Relaxed surfaces of ThLi2P2 (P-3m1)

Miller indices refer to the conventional cell with roughly a = 4.2 Å, c = 6.8 Å. A slab's termination, or an adsorbate's site, needn't be the most stable one. Unless it was free, the lattice is the bulk crystal's, which may come from another functional.

A (0001) slab (4 Li, 4 P and 2 Th atoms), relaxed in r2SCAN+rVV10:
10
Lattice="4.1935 0 0 -2.0968 3.6317 0 0 0 27.542" pbc="T T F"
Li 2.097 1.211 7.903
P 0 2.421 8.772
Th 0 0 10.392
P 2.097 1.211 11.999
Li 0 2.421 12.972
Li 2.097 1.211 14.57
P 0 2.421 15.543
Th 0 0 17.15
P 2.097 1.211 18.77
Li 0 2.421 19.639
